Relaxed structures from a DFT study of Al-Y divacancy in Al2Y (Fd-3m)

They can include metastable forms and reference structures, such as a clean host or a free molecule. Learned potentials proposed many of the starting structures, and made any amorphous part.

A periodic cell (Al63Y31), relaxed in r2SCAN:
94
Lattice="7.8549 7.8549 7.8549 -7.8549 7.8549 7.8549 7.8549 -7.8549 7.8549" pbc="T T T"
Y 0.02 0.003 0.027
Y 2.09 1.828 2.099
Al -2.933 2.949 2.948
Al -0.946 0.966 2.973
Al 4.933 -2.985 4.941
Al -2.945 4.909 4.918
Al 4.897 4.888 4.915
Al 2.923 2.978 4.959
Y 5.736 1.817 5.744
Y 2.091 -1.829 5.756
Y 1.947 5.898 5.9
Al 6.897 -2.972 6.9
Al 4.941 -1.016 6.917
Al 2.923 1.031 6.905
Al 0.97 2.943 6.871
Al -1.007 4.921 6.901
Al -2.946 6.873 6.889
Al 4.909 6.869 6.87
Y 3.931 -3.908 7.837
Y 0.004 0.002 7.876
Y -3.928 3.946 7.873
Y 3.932 3.924 7.851
Y -0.015 7.857 7.867
Al 2.947 -0.984 8.818
Al 4.896 0.988 8.815
Al 6.854 2.923 8.807
Al -1.006 2.973 8.848
Al 0.959 4.913 8.841
Al 8.805 4.878 8.806
Al -4.937 6.842 8.8
Al 2.937 6.873 8.835
Al 6.899 -4.922 8.861
Al 8.855 -2.977 8.859
Al 4.932 8.83 8.852
Y 5.902 -1.974 9.834
Y 9.802 1.945 9.808
Y 1.947 1.972 9.825
Y 5.852 5.862 9.789
Y -2.101 6.029 9.956
Al 8.732 6.795 10.722
Al 2.948 -2.946 10.791
Al 8.835 -0.987 10.796
Al -0.987 0.989 10.804
Al 6.87 0.984 10.791
Al 4.909 2.943 10.796
Al -2.946 2.961 10.8
Al 2.937 4.908 10.801
Al 0.971 6.87 10.797
Al -0.927 8.87 10.763
Y 7.859 -3.906 11.785
Y 3.923 0.005 11.781
Y 11.778 -0.001 11.788
Y -0.015 3.939 11.783
Y 7.875 3.954 11.786
Y 3.943 7.858 11.786
Y -0.018 11.761 11.784
Al 6.909 6.9 12.748
Al 6.868 -0.978 12.771
Al 0.985 0.981 12.773
Al 8.839 0.991 12.763
Al 2.95 2.947 12.773
Al 10.805 2.958 12.766
Al 4.932 4.925 12.757
Al -0.927 6.836 12.797
Al 0.974 8.832 12.76
Al 2.941 10.804 12.765
Y 5.909 1.979 13.727
Y -1.946 1.945 13.761
Y 1.986 5.879 13.758
Y 5.867 9.829 13.756
Al 2.95 0.984 14.74
Al 10.805 0.99 14.729
Al 8.857 2.975 14.712
Al 6.899 4.933 14.716
Al 4.922 6.875 14.732
Al 2.941 8.838 14.731
Al 0.954 10.78 14.707
Al -1.001 12.734 14.706
Al 1.002 2.93 14.757
Y 3.93 3.91 15.729
Y -0.018 7.856 15.688
Al 4.933 1.014 16.652
Al 6.897 2.972 16.665
Al 8.855 4.932 16.66
Al 2.948 6.863 16.691
Al 4.909 8.845 16.691
Y 9.842 1.976 17.661
Y 5.902 5.907 17.664
Al 4.94 2.99 18.621
Al 2.918 12.727 18.625
Al 2.946 4.891 18.653
Al 8.835 6.869 18.65
Al 6.87 6.864 20.621
Y 9.802 5.881 21.583

A periodic cell (Al63Y31), relaxed in r2SCAN:
94
Lattice="7.8549 7.8549 7.8549 -7.8549 7.8549 7.8549 7.8549 -7.8549 7.8549" pbc="T T T"
Y 0.014 -0.008 0.013
Y 2.092 1.782 2.091
Al -0.974 0.979 2.948
Al -2.94 2.939 2.949
Y -0.006 3.903 3.936
Al 4.951 -2.995 4.95
Al 0.928 1.017 4.934
Al 2.917 3.009 4.887
Al -2.947 4.907 4.922
Y 2.117 -1.815 5.74
Y 5.762 1.824 5.762
Y 5.91 -5.906 5.909
Y 1.939 5.92 5.942
Al 6.835 4.875 6.834
Al 6.923 -2.968 6.922
Al 4.95 -1.016 6.925
Al 2.922 1.031 6.895
Al 0.954 2.97 6.893
Al -0.999 4.928 6.9
Al -2.944 6.875 6.884
Y 3.93 -3.906 7.843
Y 0.025 0.006 7.832
Y 7.834 0.004 7.833
Y 3.919 3.916 7.817
Y -3.931 3.944 7.874
Y -0.021 7.861 7.879
Al 2.953 -0.976 8.821
Al 4.908 0.982 8.824
Al 6.853 2.925 8.806
Al 8.806 4.876 8.805
Al -4.947 6.835 8.78
Al 2.934 6.881 8.841
Al 4.919 8.836 8.836
Al 6.91 -4.938 8.858
Al 8.889 -2.973 8.887
Al -0.998 2.972 8.852
Al 0.947 4.932 8.859
Y 5.926 -1.986 9.844
Y 9.81 1.932 9.809
Y 1.955 1.984 9.832
Y 5.866 5.871 9.801
Y -2.115 6.04 9.97
Al 2.949 -2.944 10.791
Al 0.987 -0.974 10.788
Al 8.867 -1.012 10.803
Al -0.981 0.991 10.8
Al 6.889 0.965 10.787
Al 4.91 2.942 10.788
Al -2.94 2.959 10.804
Al 2.937 4.91 10.803
Al 10.766 4.857 10.766
Al 8.78 6.835 10.762
Al 0.967 6.879 10.806
Al -0.959 8.885 10.776
Y 3.931 -0.005 11.778
Y 11.788 0.025 11.787
Y -0.011 3.949 11.784
Y 7.876 3.944 11.778
Y 3.924 7.85 11.785
Y -0.037 11.771 11.773
Al 12.725 -2.947 12.724
Al 6.876 -0.98 12.78
Al 0.982 0.981 12.773
Al 8.838 0.989 12.77
Al 2.95 2.939 12.769
Al 10.805 2.959 12.769
Al 4.923 4.907 12.762
Al -0.929 6.839 12.804
Al 6.885 6.875 12.765
Al 0.97 8.837 12.762
Al 2.934 10.797 12.764
Y 5.911 1.974 13.724
Y 1.99 5.869 13.78
Y 5.871 9.829 13.764
Al 12.765 -0.98 14.724
Al 2.949 0.978 14.735
Al 10.801 0.991 14.728
Al 8.854 2.972 14.711
Al 6.901 4.927 14.71
Al 4.926 6.875 14.73
Al 2.933 8.819 14.743
Al 0.952 10.78 14.707
Al 1.004 2.917 14.764
Y 3.937 3.903 15.703
Al 4.935 1.017 16.637
Al 6.894 2.97 16.662
Al 8.86 4.932 16.656
Al 2.949 6.843 16.72
Al 4.916 8.844 16.692
Y 5.943 5.92 17.648
Y 9.834 1.984 17.664
Al 4.887 3.009 18.626
Al 6.87 6.875 20.619
Y 9.802 5.872 21.574
